Relaxed structures from a DFT study of these cases:
- Cu in place of one Ir atom 0.3 Å below the Al/Ir-terminated IrAl(110) surface
- Cu in place of one Ir atom 2.3 Å below the Al/Ir-terminated IrAl(110) surface
- Cu in place of one Ir atom 4.4 Å below the Al/Ir-terminated IrAl(110) surface

They can include metastable forms, forms that only their symmetry keeps from distorting, and reference structures, such as a clean host or a free molecule. Many lattices were held, and may come from another functional. Learned potentials proposed many of the starting structures, and made any amorphous part.

A slab (24 Al, 1 Cu and 23 Ir atoms), relaxed in rev-vdW-DF2 with the first 16 atoms held:
48
Lattice="7.3646 0 0 -2.4549 6.9434 0 0 0 24.1" pbc="T T F"
Al 3.682 0 5.5
Ir 6.137 0.868 5.5
Al 1.227 1.736 5.5
Ir 3.682 2.604 5.5
Al -1.227 3.472 5.5
Ir 1.227 4.34 5.5
Al 3.682 5.207 5.5
Ir -1.227 6.075 5.5
Al 0 0 7.626
Ir 2.455 0.868 7.626
Al 4.91 1.736 7.626
Ir 0 2.604 7.626
Al 2.455 3.472 7.626
Ir 4.91 4.34 7.626
Al 0 5.207 7.626
Ir 2.455 6.075 7.626
Al 3.681 0 9.738
Al 1.228 1.735 9.738
Al -1.226 3.47 9.738
Al 3.68 5.208 9.738
Ir 6.137 0.867 9.755
Ir 3.686 2.609 9.753
Ir 1.227 4.339 9.755
Ir -1.231 6.07 9.754
Ir 2.455 0.867 11.86
Al 4.904 1.736 11.893
Ir 0.001 2.602 11.864
Al 2.458 3.466 11.893
Ir 4.909 4.339 11.862
Al -0.003 5.212 11.893
Ir 2.453 6.075 11.864
Al -2.449 6.941 11.893
Ir 6.137 0.866 13.952
Al 1.221 1.739 14.041
Ir 3.703 2.632 13.979
Al 6.13 3.476 14.034
Ir 1.227 4.338 13.952
Al 3.689 5.202 14.034
Ir -1.248 6.046 13.979
Al 1.233 6.938 14.041
Ir 2.455 0.867 16.022
Ir -0.078 2.658 16.044
Ir 2.532 6.019 16.044
Cu 4.909 4.338 16.097
Al 0.002 0.059 16.259
Al 4.908 1.675 16.26
Al 2.399 3.449 16.26
Al 0.054 5.229 16.259

A slab (24 Al, 1 Cu and 23 Ir atoms), relaxed in rev-vdW-DF2 with the first 16 atoms held:
48
Lattice="7.3646 0 0 -2.4549 6.9434 0 0 0 24.1" pbc="T T F"
Al 3.682 0 5.5
Ir 6.137 0.868 5.5
Al 1.227 1.736 5.5
Ir 3.682 2.604 5.5
Al -1.227 3.472 5.5
Ir 1.227 4.34 5.5
Al 3.682 5.207 5.5
Ir -1.227 6.075 5.5
Al 0 0 7.626
Ir 2.455 0.868 7.626
Al 4.91 1.736 7.626
Ir 0 2.604 7.626
Al 2.455 3.472 7.626
Ir 4.91 4.34 7.626
Al 0 5.207 7.626
Ir 2.455 6.075 7.626
Al 1.226 1.733 9.738
Al -1.226 3.474 9.738
Al 3.685 5.21 9.738
Ir -1.227 6.076 9.743
Al 1.226 6.941 9.738
Ir 6.135 0.87 9.758
Ir 3.682 2.604 9.764
Ir 1.23 4.338 9.758
Al 7.361 0.003 11.882
Ir 2.464 0.88 11.878
Al 4.896 1.747 11.902
Ir 0.001 2.604 11.866
Al 2.47 3.462 11.902
Ir 4.903 4.329 11.878
Al 0.004 5.205 11.882
Ir 2.456 6.076 11.865
Ir 6.111 0.889 13.939
Ir 1.257 4.321 13.939
Ir -1.226 6.076 13.933
Al 3.679 0 14.031
Al 1.229 1.732 14.031
Cu 3.683 2.604 14.032
Al -1.226 3.477 14.031
Al 3.688 5.21 14.031
Ir 2.465 0.881 16.018
Ir 0.002 2.605 16.022
Ir 4.903 4.33 16.017
Ir 2.458 6.078 16.021
Al 0 0.003 16.243
Al 0.005 5.207 16.243
Al 4.917 1.734 16.362
Al 2.452 3.477 16.361

A slab (24 Al, 1 Cu and 23 Ir atoms), relaxed in rev-vdW-DF2 with the first 16 atoms held:
48
Lattice="7.3646 0 0 -2.4549 6.9434 0 0 0 24.1" pbc="T T F"
Al 3.682 0 5.5
Ir 6.137 0.868 5.5
Al 1.227 1.736 5.5
Ir 3.682 2.604 5.5
Al -1.227 3.472 5.5
Ir 1.227 4.34 5.5
Al 3.682 5.207 5.5
Ir -1.227 6.075 5.5
Al 0 0 7.626
Ir 2.455 0.868 7.626
Al 4.91 1.736 7.626
Ir 0 2.604 7.626
Al 2.455 3.472 7.626
Ir 4.91 4.34 7.626
Al 0 5.207 7.626
Ir 2.455 6.075 7.626
Al 6.135 3.472 9.736
Al 3.684 5.206 9.736
Al 3.675 0.005 9.751
Ir 6.137 0.868 9.758
Al 1.235 1.73 9.751
Ir 3.678 2.598 9.76
Ir 1.227 4.339 9.758
Ir -1.224 6.081 9.76
Al 0.015 0 11.884
Cu 2.455 0.867 11.892
Al 4.895 1.735 11.884
Ir 0.014 2.593 11.851
Al 2.459 3.457 11.884
Ir 4.91 4.339 11.86
Al -0.004 5.221 11.884
Ir 2.441 6.085 11.851
Ir 6.137 0.867 13.925
Ir 3.68 2.6 13.934
Ir 1.227 4.339 13.924
Ir -1.224 6.079 13.933
Al 1.222 1.74 14.032
Al 6.129 3.477 14.047
Al 3.691 5.201 14.047
Al 1.233 6.939 14.032
Ir 2.455 0.868 16.016
Ir -0.002 2.605 16.027
Ir 2.457 6.074 16.027
Ir 4.91 4.34 16.06
Al 7.361 0.006 16.284
Al 4.914 1.73 16.284
Al 2.448 3.473 16.284
Al 0.007 5.206 16.284
